Relaxed structures: P41212 SiO2(001) on C2/c Ta2O5(110)

3 cells of SiO2(001) on 2 of Ta2O5(110), with [110] along [1-10]; the film is strained by +4.6% and −4.7% in the plane and −0.5% along its normal. The learned potential PET-MAD placed the film on the substrate, for up to three pairs of terminations. DFT then relaxed up to 6 Å on each side of the interface, with the rest of the substrate held and the rest of the film rigid, and the same atoms of each slab alone.

The interface (146 O, 33 Si and 32 Ta atoms), relaxed in r2SCAN+rVV10:
211
Lattice="-1.585 6.6548 0 -11.0218 0 0 0 0 50.4" pbc="T T F"
O -9.957 6.513 6.824
O -4.446 6.513 6.824
O -8.931 3.45 6.958
O -3.42 3.45 6.958
Ta -8.878 1.623 7.471
Ta -3.367 1.623 7.471
O -11.392 3.926 7.878
O -5.881 3.926 7.878
O -10.588 1.407 7.978
O -5.077 1.407 7.978
Ta -9.732 5.003 8.067
Ta -4.222 5.003 8.067
O -7.684 1.763 8.835
O -2.173 1.763 8.835
O -8.17 5.627 8.915
O -2.66 5.627 8.915
Ta -11.549 2.69 9.3
Ta -6.038 2.69 9.3
O -10.886 5.959 9.391
O -5.375 5.959 9.391
O -9.727 3.523 9.727
O -4.217 3.523 9.727
Ta -12.444 6.007 10.435
Ta -6.933 6.007 10.435
O -11.137 1.186 10.538
O -5.626 1.186 10.538
O -7.01 3.858 10.461
O -1.5 3.858 10.461
O -8.46 1.565 11.458
O -2.949 1.565 11.458
Ta -8.825 3.437 11.505
Ta -3.314 3.437 11.505
O -8.717 5.546 11.557
O -3.206 5.546 11.557
O -11.486 5.787 12.237
O -5.976 5.787 12.237
O -10.363 3.413 12.497
O -4.852 3.413 12.497
Ta -8.113 0.199 12.722
Ta -2.603 0.199 12.722
O -7.607 3.611 13.006
O -2.096 3.611 13.006
O -6.585 0.906 13.475
O -1.074 0.906 13.475
Ta -11.589 4.319 13.758
Ta -6.078 4.319 13.758
O -9.34 1.105 13.984
O -3.829 1.105 13.984
O -9.801 5.385 14.244
O -4.29 5.385 14.244
O -7.046 5.638 14.892
O -1.535 5.638 14.892
Ta -10.869 1.094 15.017
Ta -5.358 1.094 15.017
O -11.229 2.971 15.066
O -5.718 2.971 15.066
O -8.474 3.305 15.922
O -2.963 3.305 15.922
Ta -8.834 5.182 15.971
Ta -3.323 5.182 15.971
O -7.146 0.638 16.096
O -1.635 0.638 16.096
O -9.902 0.891 16.744
O -4.391 0.891 16.744
O -10.363 5.171 17.004
O -4.852 5.171 17.004
Ta -8.113 1.957 17.229
Ta -2.603 1.957 17.229
O -7.607 5.37 17.513
O -2.096 5.37 17.513
O -6.585 2.665 17.982
O -1.074 2.665 17.982
Ta -11.589 6.077 18.265
Ta -6.078 6.077 18.265
O -9.34 2.863 18.491
O -3.829 2.863 18.491
O -8.216 0.489 18.751
O -2.705 0.489 18.751
O -10.987 0.735 19.412
O -5.453 0.74 19.394
Ta -10.886 2.858 19.509
Ta -5.384 2.883 19.494
O -11.241 4.724 19.558
O -5.715 4.747 19.578
Ta -7.158 0.22 20.453
Ta -1.696 0.276 20.533
O -8.48 5.037 20.463
O -3.001 5.08 20.543
O -7.136 2.425 20.564
O -1.683 2.429 20.592
O -9.942 2.67 21.255
O -4.457 2.698 21.263
O -8.805 0.14 21.379
O -3.286 0.22 21.555
Ta -8.153 3.582 21.799
Ta -2.699 3.599 21.825
O -6.027 0.533 22.013
O -0.487 0.561 22.059
O -11.967 4.276 22.389
O -6.559 4.462 22.464
Ta -9.783 1.052 22.699
Ta -4.426 1.182 22.773
O -8.199 2.152 23.034
O -2.799 2.244 23.139
O -9.216 4.559 23.19
O -3.767 4.695 23.203
Ta -5.446 4.325 23.917
Ta -10.95 4.448 23.868
O -5.302 2.505 24.018
O -10.99 6.376 24.004
O -10.477 2.324 24.336
O -5.923 6.637 24.329
O -1.389 4.578 25.138
O -6.539 4.642 25.535
Si -6.659 6.249 25.766
Si -10.172 1.784 25.881
O -6.501 0.271 26.064
O -10.999 0.419 26.228
O -3.633 5.369 26.316
Si -2.006 5.502 26.287
O -8.626 1.674 26.375
O -10.728 3.09 26.659
O -5.761 6.638 27.056
Si -7.426 0.969 27.217
Si -4.626 5.621 27.596
O -1.515 4.798 27.667
Si -11.6 3.515 27.939
O -5.263 4.247 28.124
O -9.722 6.434 28.082
O -6.565 1.957 28.223
O -1.422 2.213 28.359
O -3.842 6.364 28.779
Si -5.64 3.014 29.098
O -10.566 3.997 29.065
Si -1.404 0.939 29.346
Si -9.752 5.373 29.302
O -10.936 0.395 29.625
O -4.22 2.41 29.644
O -8.251 4.926 29.607
O -6.352 3.557 30.466
O -2.013 1.436 30.748
O -10.368 5.987 30.655
Si -10.109 0.172 30.99
Si -3.289 2.39 30.99
Si -7.492 4.609 30.99
O -9.559 1.613 31.47
O -2.74 3.831 31.47
O -6.942 6.05 31.47
O -4.145 1.669 32.154
O -8.348 3.887 32.154
O -1.528 6.105 32.154
Si -5.132 0.485 32.639
Si -9.334 2.703 32.639
Si -2.514 4.921 32.639
O -6.579 1.065 33.048
O -10.782 3.284 33.048
O -3.962 5.502 33.048
O -8.746 2.054 33.996
O -1.926 4.272 33.996
O -6.128 6.491 33.996
Si -7.46 1.17 34.399
Si -11.662 3.389 34.399
Si -4.842 5.607 34.399
O -1.189 1.949 34.883
O -5.391 4.167 34.883
O -9.594 6.385 34.883
O -6.605 1.895 35.563
O -10.807 4.113 35.563
O -3.987 6.331 35.563
Si -1.415 0.858 36.051
Si -5.617 3.076 36.051
Si -9.819 5.294 36.051
O -10.99 0.275 36.458
O -4.17 2.493 36.458
O -8.372 4.712 36.458
O -2.002 1.508 37.408
O -6.204 3.726 37.408
O -10.406 5.944 37.408
Si -10.109 0.172 37.809
Si -3.289 2.39 37.809
Si -7.492 4.609 37.809
O -9.559 1.613 38.289
O -2.74 3.831 38.289
O -6.942 6.05 38.289
O -4.137 1.663 38.975
O -8.34 3.881 38.975
O -1.52 6.1 38.975
Si -5.146 0.493 39.453
Si -9.348 2.712 39.453
Si -2.528 4.93 39.453
O -6.58 1.11 39.855
O -10.782 3.329 39.855
O -3.962 5.547 39.855
O -8.773 2.049 40.811
O -1.954 4.268 40.811
O -6.156 6.486 40.811
Si -7.42 1.273 41.226
Si -11.622 3.491 41.226
Si -4.802 5.709 41.226
O -0.983 2.04 41.831
O -5.185 4.258 41.831
O -9.388 6.476 41.831
O -6.585 2.14 42.302
O -10.787 4.358 42.302
O -3.967 6.576 42.302
Si -2.212 1.465 42.701
Si -6.415 3.683 42.701
Si -10.617 5.902 42.701
O -9.96 0.072 43.564
O -3.141 2.29 43.564
O -7.343 4.508 43.564

The strained slab of P41212 SiO2(001) alone (66 O and 33 Si atoms), relaxed in r2SCAN+rVV10:
99
Lattice="-1.585 6.6548 0 -11.0218 0 0 0 0 33.6" pbc="T T F"
O -1.769 4.833 7.295
O -7.496 4.599 8.512
Si -2.205 5.449 8.608
O -10.817 0.298 8.938
O -6.646 0.62 8.943
O -11.015 3.028 9.029
O -3.776 5.8 8.968
Si -7.248 6.002 9.017
Si -10.201 1.689 9.125
O -8.74 1.963 9.631
O -6.045 6.511 9.944
O -1.836 4.661 10.05
Si -7.427 1.207 10.229
Si -4.651 5.731 10.299
Si -11.761 3.583 10.389
O -5.088 4.278 10.85
O -9.598 6.606 11.047
O -1.285 2.215 11.061
O -6.547 2.138 11.185
O -10.641 4.182 11.383
O -3.942 6.499 11.527
Si -5.526 3.168 11.917
Si -9.785 5.362 12.043
Si -1.393 0.981 12.092
O -10.942 0.38 12.404
O -4.169 2.439 12.425
O -8.342 4.772 12.419
O -6.219 3.72 13.285
O -10.447 5.865 13.426
O -1.973 1.494 13.503
Si -10.105 0.171 13.778
Si -3.286 2.389 13.778
Si -7.488 4.607 13.778
O -9.556 1.612 14.258
O -2.736 3.83 14.258
O -6.939 6.048 14.258
O -4.142 1.667 14.942
O -8.344 3.886 14.942
O -1.525 6.104 14.942
Si -5.128 0.483 15.427
Si -9.33 2.702 15.427
Si -2.511 4.92 15.427
O -6.576 1.064 15.835
O -10.778 3.283 15.835
O -3.959 5.501 15.835
O -8.742 2.053 16.784
O -1.922 4.271 16.784
O -6.125 6.489 16.784
Si -7.456 1.169 17.187
Si -11.658 3.387 17.187
Si -4.839 5.606 17.187
O -1.186 1.948 17.67
O -5.388 4.166 17.67
O -9.59 6.384 17.67
O -6.601 1.893 18.35
O -10.803 4.112 18.35
O -3.984 6.33 18.35
Si -1.411 0.856 18.839
Si -5.613 3.075 18.839
Si -9.816 5.293 18.839
O -10.986 0.274 19.246
O -4.167 2.492 19.246
O -8.369 4.71 19.246
O -1.998 1.506 20.196
O -6.2 3.725 20.196
O -10.402 5.943 20.196
Si -10.105 0.171 20.597
Si -3.286 2.389 20.597
Si -7.488 4.607 20.597
O -9.556 1.612 21.077
O -2.736 3.83 21.077
O -6.939 6.048 21.077
O -4.134 1.662 21.762
O -8.336 3.88 21.762
O -1.516 6.098 21.762
Si -5.142 0.492 22.241
Si -9.344 2.711 22.241
Si -2.525 4.929 22.241
O -6.576 1.109 22.642
O -10.778 3.327 22.642
O -3.959 5.546 22.642
O -8.77 2.048 23.598
O -1.95 4.266 23.598
O -6.152 6.485 23.598
Si -7.416 1.271 24.014
Si -11.618 3.49 24.014
Si -4.799 5.708 24.014
O -0.979 2.039 24.618
O -5.182 4.257 24.618
O -9.384 6.475 24.618
O -6.581 2.138 25.09
O -10.783 4.357 25.09
O -3.964 6.575 25.09
Si -2.209 1.464 25.489
Si -6.411 3.682 25.489
Si -10.613 5.901 25.489
O -9.957 0.071 26.351
O -3.137 2.289 26.351
O -7.34 4.507 26.351

The interface (146 O, 33 Si and 32 Ta atoms), relaxed in r2SCAN+rVV10:
211
Lattice="-1.585 6.6548 0 -11.0218 0 0 0 0 50.4" pbc="T T F"
O -9.957 6.513 7.039
O -4.446 6.513 7.039
O -8.931 3.45 7.173
O -3.42 3.45 7.173
Ta -8.878 1.623 7.686
Ta -3.367 1.623 7.686
O -11.392 3.926 8.093
O -5.881 3.926 8.093
O -10.588 1.407 8.193
O -5.077 1.407 8.193
Ta -9.732 5.003 8.282
Ta -4.222 5.003 8.282
O -7.684 1.763 9.05
O -2.173 1.763 9.05
O -8.17 5.627 9.13
O -2.66 5.627 9.13
Ta -11.549 2.69 9.515
Ta -6.038 2.69 9.515
O -10.886 5.959 9.606
O -5.375 5.959 9.606
O -9.727 3.523 9.942
O -4.217 3.523 9.942
O -7.01 3.858 10.676
O -1.5 3.858 10.676
Ta -12.444 6.007 10.65
Ta -6.933 6.007 10.65
O -11.137 1.186 10.753
O -5.626 1.186 10.753
O -8.46 1.565 11.673
O -2.949 1.565 11.673
Ta -8.825 3.437 11.72
Ta -3.314 3.437 11.72
O -8.717 5.546 11.772
O -3.206 5.546 11.772
O -11.486 5.787 12.452
O -5.976 5.787 12.452
O -10.363 3.413 12.712
O -4.852 3.413 12.712
Ta -8.113 0.199 12.937
Ta -2.603 0.199 12.937
O -7.607 3.611 13.221
O -2.096 3.611 13.221
O -6.585 0.906 13.69
O -1.074 0.906 13.69
Ta -11.589 4.319 13.973
Ta -6.078 4.319 13.973
O -9.34 1.105 14.199
O -3.829 1.105 14.199
O -9.801 5.385 14.459
O -4.29 5.385 14.459
O -7.046 5.638 15.107
O -1.535 5.638 15.107
Ta -10.869 1.094 15.231
Ta -5.358 1.094 15.231
O -11.229 2.971 15.281
O -5.718 2.971 15.281
O -8.474 3.305 16.137
O -2.963 3.305 16.137
Ta -8.834 5.182 16.186
Ta -3.323 5.182 16.186
O -7.146 0.638 16.311
O -1.635 0.638 16.311
O -9.902 0.891 16.959
O -4.391 0.891 16.959
O -10.363 5.171 17.219
O -4.852 5.171 17.219
Ta -8.113 1.957 17.444
Ta -2.603 1.957 17.444
O -7.607 5.37 17.728
O -2.096 5.37 17.728
O -6.585 2.665 18.197
O -1.074 2.665 18.197
Ta -11.589 6.077 18.48
Ta -6.078 6.077 18.48
O -9.34 2.863 18.706
O -3.829 2.863 18.706
O -8.216 0.489 18.966
O -2.705 0.489 18.966
O -10.959 0.73 19.62
O -5.47 0.749 19.611
Ta -10.898 2.849 19.738
Ta -5.369 2.873 19.699
O -11.205 4.726 19.77
O -5.756 4.731 19.787
O -3.04 5.021 20.602
Ta -1.677 0.222 20.69
Ta -7.232 0.389 20.735
O -8.496 5.091 20.707
O -1.619 2.386 20.791
O -7.159 2.426 20.861
O -4.434 2.629 21.428
O -9.851 2.658 21.477
O -3.276 0.137 21.693
O -8.716 0.345 21.814
Ta -8.284 3.747 21.942
Ta -2.68 3.65 22.002
O -0.477 0.384 22.221
O -5.986 0.496 22.252
O -12.002 4.477 22.391
O -6.566 4.384 22.664
Ta -4.345 1.159 22.89
Ta -10.005 1.032 23.148
O -2.731 2.214 23.225
O -9.264 4.613 23.342
O -3.832 4.633 23.279
O -8.369 2.245 23.943
O -10.967 2.426 23.949
Ta -11.074 4.373 23.971
Ta -5.508 4.32 24.135
O -5.162 2.502 24.158
O -11.29 6.31 24.387
O -5.535 6.566 24.52
O -1.645 4.046 24.968
Si -8.237 2.948 25.426
O -7.068 4.085 25.382
Si -4.038 0.662 25.997
O -9.783 3.499 25.974
O -3.023 1.929 26.133
O -5.603 0.894 26.224
Si -2.362 3.412 26.223
O -3.614 4.424 26.509
O -7.895 1.945 26.683
O -5.243 6.264 27.152
Si -6.581 1.347 27.411
Si -10.589 3.361 27.442
O -1.19 3.559 27.351
Si -3.948 5.499 27.686
O -2.801 6.582 27.996
O -10.53 1.94 28.212
O -5.736 2.47 28.228
O -9.889 4.497 28.323
O -6.965 0.119 28.395
Si -0.349 0.819 29.028
O -4.298 4.625 28.983
Si -8.874 5.398 29.184
Si -4.758 3.11 29.326
O -3.457 2.212 29.615
O -7.534 4.556 29.56
O -11.796 6.528 29.612
O -1.224 1.297 30.325
O -9.58 5.686 30.611
O -5.531 3.253 30.725
Si -2.516 2.092 30.946
Si -6.718 4.31 30.946
Si -10.92 6.528 30.946
O -8.786 1.315 31.426
O -1.966 3.533 31.426
O -6.169 5.751 31.426
O -3.372 1.37 32.11
O -7.574 3.588 32.11
O -11.776 5.806 32.11
Si -4.358 0.186 32.595
Si -8.56 2.404 32.595
Si -1.741 4.622 32.595
O -5.806 0.767 33.004
O -10.008 2.985 33.004
O -3.189 5.203 33.004
O -7.972 1.755 33.953
O -1.153 3.974 33.953
O -5.355 6.192 33.953
Si -6.686 0.872 34.355
Si -10.888 3.09 34.355
Si -4.069 5.308 34.355
O -0.416 1.65 34.839
O -4.618 3.868 34.839
O -8.82 6.087 34.839
O -5.831 1.596 35.519
O -10.033 3.814 35.519
O -3.214 6.033 35.519
Si -0.641 0.559 36.007
Si -4.843 2.777 36.007
Si -9.046 4.995 36.007
O -3.397 2.195 36.414
O -7.599 4.413 36.414
O -11.801 6.631 36.414
O -1.228 1.209 37.364
O -5.43 3.427 37.364
O -9.632 5.645 37.364
Si -2.516 2.092 37.765
Si -6.718 4.31 37.765
Si -10.92 6.528 37.765
O -8.786 1.315 38.245
O -1.966 3.533 38.245
O -6.169 5.751 38.245
O -3.379 1.377 38.928
O -7.581 3.595 38.928
O -11.784 5.814 38.928
Si -4.381 0.2 39.403
Si -8.583 2.419 39.403
Si -1.764 4.637 39.403
O -5.825 0.814 39.786
O -10.027 3.032 39.786
O -3.208 5.251 39.786
O -8.001 1.787 40.776
O -1.182 4.005 40.776
O -5.384 6.223 40.776
Si -6.677 0.952 41.161
Si -10.879 3.17 41.161
Si -4.06 5.388 41.161
O -11.361 1.718 41.679
O -4.542 3.936 41.679
O -8.744 6.154 41.679
O -5.779 1.718 42.26
O -9.982 3.936 42.26
O -3.162 6.155 42.26
Si -0.261 0.369 42.542
Si -4.464 2.587 42.542
Si -8.666 4.806 42.542
O -3.269 2.139 43.355
O -7.471 4.358 43.355
O -11.673 6.576 43.355

The strained slab of P41212 SiO2(001) alone (66 O and 33 Si atoms), relaxed in r2SCAN+rVV10:
99
Lattice="-1.585 6.6548 0 -11.0218 0 0 0 0 32" pbc="T T F"
O -1.779 3.564 6.611
Si -2.482 3.815 7.925
O -5.9 1.065 8.241
O -3.528 5.07 8.213
O -10.064 3.099 8.253
O -3.467 2.527 8.491
O -7.661 4.729 8.507
Si -4.412 1.355 8.85
Si -8.616 3.592 8.821
O -3.747 0.007 9.336
O -1.434 4.032 9.281
O -8.019 2.233 9.536
Si -11.042 3.377 9.519
Si -6.773 1.271 9.596
Si -4.073 5.676 9.565
O -5.368 1.985 10.314
O -9.767 4.292 10.281
O -2.962 6.523 10.358
O -7.107 0.04 10.548
O -11.157 2.164 10.561
O -4.569 4.519 10.606
Si -0.519 0.804 11.302
Si -4.69 3.123 11.331
Si -8.933 5.291 11.287
O -10.191 0.033 11.733
O -3.335 2.363 11.72
O -7.58 4.532 11.726
O -1.294 1.129 12.698
O -5.547 3.279 12.685
O -9.702 5.555 12.683
Si -2.524 2.092 13.089
Si -6.726 4.31 13.089
Si -10.928 6.528 13.089
O -8.794 1.315 13.569
O -1.974 3.533 13.569
O -6.177 5.751 13.569
O -3.38 1.37 14.253
O -7.582 3.588 14.253
O -11.784 5.806 14.253
Si -4.366 0.186 14.738
Si -8.568 2.404 14.738
Si -1.749 4.622 14.738
O -5.814 0.767 15.146
O -10.016 2.985 15.146
O -3.197 5.203 15.146
O -7.98 1.755 16.095
O -1.161 3.974 16.095
O -5.363 6.192 16.095
Si -6.694 0.872 16.498
Si -10.896 3.09 16.498
Si -4.077 5.308 16.498
O -0.424 1.65 16.981
O -4.626 3.869 16.981
O -8.828 6.087 16.981
O -5.839 1.596 17.661
O -10.041 3.814 17.661
O -3.222 6.033 17.661
Si -0.649 0.559 18.15
Si -4.851 2.777 18.15
Si -9.053 4.996 18.15
O -3.405 2.195 18.557
O -7.607 4.413 18.557
O -11.809 6.631 18.557
O -1.236 1.209 19.507
O -5.438 3.427 19.507
O -9.64 5.646 19.507
Si -2.524 2.092 19.908
Si -6.726 4.31 19.908
Si -10.928 6.528 19.908
O -8.794 1.315 20.387
O -1.974 3.533 20.387
O -6.177 5.751 20.387
O -3.387 1.377 21.071
O -7.589 3.595 21.071
O -11.792 5.814 21.071
Si -4.389 0.201 21.545
Si -8.591 2.419 21.545
Si -1.772 4.637 21.545
O -5.833 0.814 21.928
O -10.035 3.033 21.928
O -3.216 5.251 21.928
O -8.009 1.787 22.918
O -1.19 4.005 22.918
O -5.392 6.224 22.918
Si -6.685 0.952 23.304
Si -10.887 3.17 23.304
Si -4.068 5.388 23.304
O -11.37 1.718 23.822
O -4.55 3.936 23.822
O -8.752 6.154 23.822
O -5.787 1.718 24.403
O -9.989 3.936 24.403
O -3.17 6.155 24.403
Si -0.269 0.369 24.684
Si -4.472 2.587 24.684
Si -8.674 4.806 24.684
O -3.277 2.14 25.497
O -7.479 4.358 25.497
O -11.681 6.576 25.497
